Relaxed structures from a DFT study of atomic F adsorbed on Mo/N-terminated β-Mo2N(001)

They can include metastable forms and reference structures, such as a clean host or a free molecule. Learned potentials proposed many of the starting structures, and made any amorphous part.

A slab (FMo72N36), relaxed in rev-vdW-DF2 with the first 72 atoms held:
109
Lattice="12.0037 0 0 -3.0009 9.0027 0 0 0 25" pbc="T T F"
Mo 1.511 1.5 6
Mo 7.512 1.5 6
Mo -1.49 4.501 6
Mo 4.511 4.501 6
Mo 1.51 7.502 6
Mo 7.512 7.502 6
N 0.01 0 6.094
N 6.012 0 6.094
N 3.011 3.001 6.094
N 9.013 3.001 6.094
N 0.01 6.002 6.094
N 6.012 6.002 6.094
Mo 4.511 1.5 6.188
Mo 10.513 1.5 6.188
Mo 1.511 4.501 6.188
Mo 7.512 4.501 6.188
Mo -1.49 7.502 6.188
Mo 4.511 7.502 6.188
Mo 3.011 0 7.997
Mo 9.013 0 7.997
Mo 0.01 3.001 7.997
Mo 6.012 3.001 7.997
Mo 3.011 6.002 7.997
Mo 9.013 6.002 7.997
N 1.511 1.5 8.091
N 7.512 1.5 8.091
N -1.49 4.501 8.091
N 4.511 4.501 8.091
N 1.51 7.502 8.091
N 7.512 7.502 8.091
Mo 0.01 0 8.185
Mo 6.012 0 8.185
Mo 3.011 3.001 8.185
Mo 9.013 3.001 8.185
Mo 0.01 6.002 8.185
Mo 6.012 6.002 8.185
Mo 4.511 1.5 9.993
Mo 10.513 1.5 9.993
Mo 1.511 4.501 9.993
Mo 7.512 4.501 9.993
Mo -1.49 7.502 9.993
Mo 4.511 7.502 9.993
N 3.011 0 10.088
N 9.013 0 10.088
N 0.01 3.001 10.088
N 6.012 3.001 10.088
N 3.011 6.002 10.088
N 9.013 6.002 10.088
Mo 1.511 1.5 10.182
Mo 7.512 1.5 10.182
Mo -1.49 4.501 10.182
Mo 4.511 4.501 10.182
Mo 1.51 7.502 10.182
Mo 7.512 7.502 10.182
Mo 0.01 0 11.99
Mo 6.012 0 11.99
Mo 3.011 3.001 11.99
Mo 9.013 3.001 11.99
Mo 0.01 6.002 11.99
Mo 6.012 6.002 11.99
N 4.511 1.5 12.084
N 10.513 1.5 12.084
N 1.511 4.501 12.084
N 7.512 4.501 12.084
N -1.49 7.502 12.084
N 4.511 7.502 12.084
Mo 3.011 0 12.178
Mo 9.013 0 12.178
Mo 0.01 3.001 12.178
Mo 6.012 3.001 12.178
Mo 3.011 6.002 12.178
Mo 9.013 6.002 12.178
N 0.01 6.001 14.031
N 6.015 0.002 14.056
N 3.008 3.002 14.065
N 9.009 2.998 14.055
Mo -1.48 4.511 14.129
N 6.011 6.001 14.064
Mo 1.5 7.492 14.13
N -2.988 9 14.065
Mo 1.51 1.5 14.168
Mo 7.512 1.5 14.161
Mo 4.506 4.502 14.165
Mo 7.518 7.501 14.165
Mo 4.503 1.495 14.264
Mo 10.521 1.506 14.264
Mo 1.496 4.518 14.28
Mo 7.521 4.511 14.26
Mo -1.476 7.485 14.28
Mo 4.502 7.493 14.26
Mo 3.026 0.023 15.964
Mo -0.006 2.977 15.964
Mo 6.007 3.009 15.972
Mo 3.033 6.024 15.967
Mo 8.991 5.979 15.967
Mo 6.016 8.994 15.972
Mo 0.005 0.001 16.059
Mo 6.029 0.021 16.051
Mo 3.016 3 16.059
Mo 8.995 2.979 16.051
Mo 6.012 6.002 16.059
Mo 0.01 6.002 16.16
N 1.51 1.5 16.34
N 7.512 1.5 16.331
N 4.51 4.505 16.335
N 10.499 4.484 16.253
N 1.525 7.52 16.254
N 7.514 7.499 16.335
F 0.009 6.002 18.082

A slab (FMo72N36), relaxed in rev-vdW-DF2 with the first 72 atoms held:
109
Lattice="12.0037 0 0 -3.0009 9.0027 0 0 0 25" pbc="T T F"
Mo 1.511 1.5 6
Mo 7.512 1.5 6
Mo -1.49 4.501 6
Mo 4.511 4.501 6
Mo 1.51 7.502 6
Mo 7.512 7.502 6
N 0.01 0 6.094
N 6.012 0 6.094
N 3.011 3.001 6.094
N 9.013 3.001 6.094
N 0.01 6.002 6.094
N 6.012 6.002 6.094
Mo 4.511 1.5 6.188
Mo 10.513 1.5 6.188
Mo 1.511 4.501 6.188
Mo 7.512 4.501 6.188
Mo -1.49 7.502 6.188
Mo 4.511 7.502 6.188
Mo 3.011 0 7.997
Mo 9.013 0 7.997
Mo 0.01 3.001 7.997
Mo 6.012 3.001 7.997
Mo 3.011 6.002 7.997
Mo 9.013 6.002 7.997
N 1.511 1.5 8.091
N 7.512 1.5 8.091
N -1.49 4.501 8.091
N 4.511 4.501 8.091
N 1.51 7.502 8.091
N 7.512 7.502 8.091
Mo 0.01 0 8.185
Mo 6.012 0 8.185
Mo 3.011 3.001 8.185
Mo 9.013 3.001 8.185
Mo 0.01 6.002 8.185
Mo 6.012 6.002 8.185
Mo 4.511 1.5 9.993
Mo 10.513 1.5 9.993
Mo 1.511 4.501 9.993
Mo 7.512 4.501 9.993
Mo -1.49 7.502 9.993
Mo 4.511 7.502 9.993
N 3.011 0 10.088
N 9.013 0 10.088
N 0.01 3.001 10.088
N 6.012 3.001 10.088
N 3.011 6.002 10.088
N 9.013 6.002 10.088
Mo 1.511 1.5 10.182
Mo 7.512 1.5 10.182
Mo -1.49 4.501 10.182
Mo 4.511 4.501 10.182
Mo 1.51 7.502 10.182
Mo 7.512 7.502 10.182
Mo 0.01 0 11.99
Mo 6.012 0 11.99
Mo 3.011 3.001 11.99
Mo 9.013 3.001 11.99
Mo 0.01 6.002 11.99
Mo 6.012 6.002 11.99
N 4.511 1.5 12.084
N 10.513 1.5 12.084
N 1.511 4.501 12.084
N 7.512 4.501 12.084
N -1.49 7.502 12.084
N 4.511 7.502 12.084
Mo 3.011 0 12.178
Mo 9.013 0 12.178
Mo 0.01 3.001 12.178
Mo 6.012 3.001 12.178
Mo 3.011 6.002 12.178
Mo 9.013 6.002 12.178
N 6.012 6.001 14.031
N 0.013 0.002 14.056
N 3.007 2.998 14.056
N 9.009 3.002 14.065
Mo 4.522 4.511 14.129
N 0.01 6.001 14.064
Mo 7.501 7.492 14.13
N 3.014 9 14.065
Mo 1.511 1.5 14.162
Mo 7.513 1.499 14.168
Mo -1.496 4.502 14.165
Mo 1.516 7.501 14.165
Mo 4.52 1.506 14.264
Mo 10.505 1.494 14.264
Mo 1.519 4.511 14.26
Mo 7.498 4.519 14.28
Mo -1.499 7.492 14.26
Mo 4.526 7.486 14.28
Mo 9.028 0.023 15.966
Mo 0.006 3.009 15.973
Mo 5.996 2.978 15.964
Mo 2.989 5.979 15.967
Mo 9.034 6.023 15.967
Mo 0.014 8.993 15.972
Mo 0.028 0.022 16.052
Mo 6.006 0.001 16.059
Mo 2.994 2.978 16.052
Mo 9.018 3 16.059
Mo 0.01 6.001 16.059
Mo 6.012 6.003 16.16
N 1.511 1.5 16.332
N 7.513 1.501 16.341
N -1.492 4.504 16.335
N 4.498 4.484 16.252
N 1.512 7.498 16.335
N 7.527 7.52 16.254
F 6.009 6.006 18.082

A slab (FMo72N36), relaxed in rev-vdW-DF2 with the first 72 atoms held:
109
Lattice="12.0037 0 0 -3.0009 9.0027 0 0 0 25" pbc="T T F"
Mo 1.511 1.5 6
Mo 7.512 1.5 6
Mo -1.49 4.501 6
Mo 4.511 4.501 6
Mo 1.51 7.502 6
Mo 7.512 7.502 6
N 0.01 0 6.094
N 6.012 0 6.094
N 3.011 3.001 6.094
N 9.013 3.001 6.094
N 0.01 6.002 6.094
N 6.012 6.002 6.094
Mo 4.511 1.5 6.188
Mo 10.513 1.5 6.188
Mo 1.511 4.501 6.188
Mo 7.512 4.501 6.188
Mo -1.49 7.502 6.188
Mo 4.511 7.502 6.188
Mo 3.011 0 7.997
Mo 9.013 0 7.997
Mo 0.01 3.001 7.997
Mo 6.012 3.001 7.997
Mo 3.011 6.002 7.997
Mo 9.013 6.002 7.997
N 1.511 1.5 8.091
N 7.512 1.5 8.091
N -1.49 4.501 8.091
N 4.511 4.501 8.091
N 1.51 7.502 8.091
N 7.512 7.502 8.091
Mo 0.01 0 8.185
Mo 6.012 0 8.185
Mo 3.011 3.001 8.185
Mo 9.013 3.001 8.185
Mo 0.01 6.002 8.185
Mo 6.012 6.002 8.185
Mo 4.511 1.5 9.993
Mo 10.513 1.5 9.993
Mo 1.511 4.501 9.993
Mo 7.512 4.501 9.993
Mo -1.49 7.502 9.993
Mo 4.511 7.502 9.993
N 3.011 0 10.088
N 9.013 0 10.088
N 0.01 3.001 10.088
N 6.012 3.001 10.088
N 3.011 6.002 10.088
N 9.013 6.002 10.088
Mo 1.511 1.5 10.182
Mo 7.512 1.5 10.182
Mo -1.49 4.501 10.182
Mo 4.511 4.501 10.182
Mo 1.51 7.502 10.182
Mo 7.512 7.502 10.182
Mo 0.01 0 11.99
Mo 6.012 0 11.99
Mo 3.011 3.001 11.99
Mo 9.013 3.001 11.99
Mo 0.01 6.002 11.99
Mo 6.012 6.002 11.99
N 4.511 1.5 12.084
N 10.513 1.5 12.084
N 1.511 4.501 12.084
N 7.512 4.501 12.084
N -1.49 7.502 12.084
N 4.511 7.502 12.084
Mo 3.011 0 12.178
Mo 9.013 0 12.178
Mo 0.01 3.001 12.178
Mo 6.012 3.001 12.178
Mo 3.011 6.002 12.178
Mo 9.013 6.002 12.178
N 0.009 0.006 14.055
Mo 7.521 1.492 14.144
N 3.011 3.001 14.064
N 9.017 2.999 14.056
N 0.01 6.002 14.063
N 6.008 6.004 14.056
Mo 7.504 7.511 14.144
N 3.012 8.996 14.055
Mo 1.514 1.5 14.16
Mo -1.486 4.497 14.157
Mo 4.507 4.506 14.158
Mo 1.507 7.503 14.16
Mo 4.511 1.503 14.263
Mo 10.504 1.49 14.277
Mo 1.51 4.501 14.267
Mo 7.512 4.501 14.266
Mo -1.49 7.499 14.263
Mo 4.522 7.514 14.278
Mo 3.011 0 15.979
Mo 5.98 0.022 16.049
Mo 0.012 2.997 15.975
Mo 5.999 3.009 15.975
Mo 3.008 6.005 15.975
Mo 9.024 5.993 15.975
Mo -2.96 8.982 16.049
Mo 9.012 0 16.076
Mo 3.013 2.998 16.061
Mo 8.992 3.029 16.051
Mo 0.008 6.005 16.061
Mo 6.033 5.973 16.051
N 1.514 1.497 16.333
N 7.481 1.531 16.283
N -1.482 4.49 16.332
N 4.503 4.513 16.332
N 1.507 7.507 16.333
N 7.544 7.472 16.282
F 6.008 8.999 18.011
